Relaxed crystal structures

W4Ga (R-3m), relaxed in r2SCAN:
{"group": "R-3m", "cell": {"a": 4.466, "c": 13.575}, "sites": [["Ga", "3a", 0, 0, 0], ["W", "6c", 0, 0, 0.4027], ["W", "6c", 0, 0, 0.2067]]}

Ta2Re2Ga (R-3m), relaxed in r2SCAN:
{"group": "R-3m", "cell": {"a": 4.46, "c": 13.807}, "sites": [["Ga", "3a", 0, 0, 0], ["Re", "6c", 0, 0, 0.4046], ["Ta", "6c", 0, 0, 0.2094]]}

Hf3Os5Ga2 (R-3m), relaxed in r2SCAN:
{"group": "R-3m", "cell": {"a": 4.494, "c": 27.081}, "sites": [["Hf", "3a", 0, 0, 0], ["Os", "6c", 0, 0, 0.1003], ["Hf", "6c", 0, 0, 0.2028], ["Os", "6c", 0, 0, 0.3015], ["Ga", "6c", 0, 0, 0.4001], ["Os", "3b", 0, 0, 0.5]]}

Hf2TaOs5Ga2 (R-3m), relaxed in r2SCAN:
{"group": "R-3m", "cell": {"a": 4.461, "c": 27.094}, "sites": [["Ta", "3a", 0, 0, 0], ["Os", "6c", 0, 0, 0.0984], ["Hf", "6c", 0, 0, 0.2031], ["Os", "6c", 0, 0, 0.3028], ["Ga", "6c", 0, 0, 0.4005], ["Os", "3b", 0, 0, 0.5]]}

Ta2Os2Ga (R-3m), relaxed in r2SCAN:
{"group": "R-3m", "cell": {"a": 4.428, "c": 27.383}, "sites": [["Ta", "3a", 0, 0, 0], ["Os", "6c", 0, 0, 0.1005], ["Ta", "6c", 0, 0, 0.204], ["Os", "6c", 0, 0, 0.302], ["Ga", "6c", 0, 0, 0.3982], ["Ta", "3b", 0, 0, 0.5]]}

Ta2Os2Ga (R-3m), relaxed in r2SCAN:
{"group": "R-3m", "cell": {"a": 4.391, "c": 28.041}, "sites": [["Ga", "3a", 0, 0, 0], ["Os", "6c", 0, 0, 0.0949], ["Ta", "6c", 0, 0, 0.2015], ["Os", "6c", 0, 0, 0.3012], ["Ta", "6c", 0, 0, 0.3971], ["Ga", "3b", 0, 0, 0.5]]}

Ta2Os2Ga (R-3m), relaxed in r2SCAN:
{"group": "R-3m", "cell": {"a": 4.378, "c": 13.975}, "sites": [["Ga", "3a", 0, 0, 0], ["Os", "6c", 0, 0, 0.3995], ["Ta", "6c", 0, 0, 0.2074]]}

Zr2Ta2Os7Ga3 (R-3m), relaxed in r2SCAN:
{"group": "R-3m", "cell": {"a": 4.445, "c": 38.042}, "sites": [["Ga", "3a", 0, 0, 0], ["Os", "6c", 0, 0, 0.0683], ["Zr", "6c", 0, 0, 0.1402], ["Os", "6c", 0, 0, 0.2165], ["Ta", "6c", 0, 0, 0.2867], ["Os", "6c", 0, 0, 0.3567], ["Ga", "6c", 0, 0, 0.4281], ["Os", "3b", 0, 0, 0.5]]}

Ta3NbOs4Ga2 (R-3m), relaxed in r2SCAN:
{"group": "R-3m", "cell": {"a": 4.428, "c": 27.365}, "sites": [["Ta", "3a", 0, 0, 0], ["Os", "6c", 0, 0, 0.1005], ["Ta", "6c", 0, 0, 0.2038], ["Os", "6c", 0, 0, 0.302], ["Ga", "6c", 0, 0, 0.3982], ["Nb", "3b", 0, 0, 0.5]]}
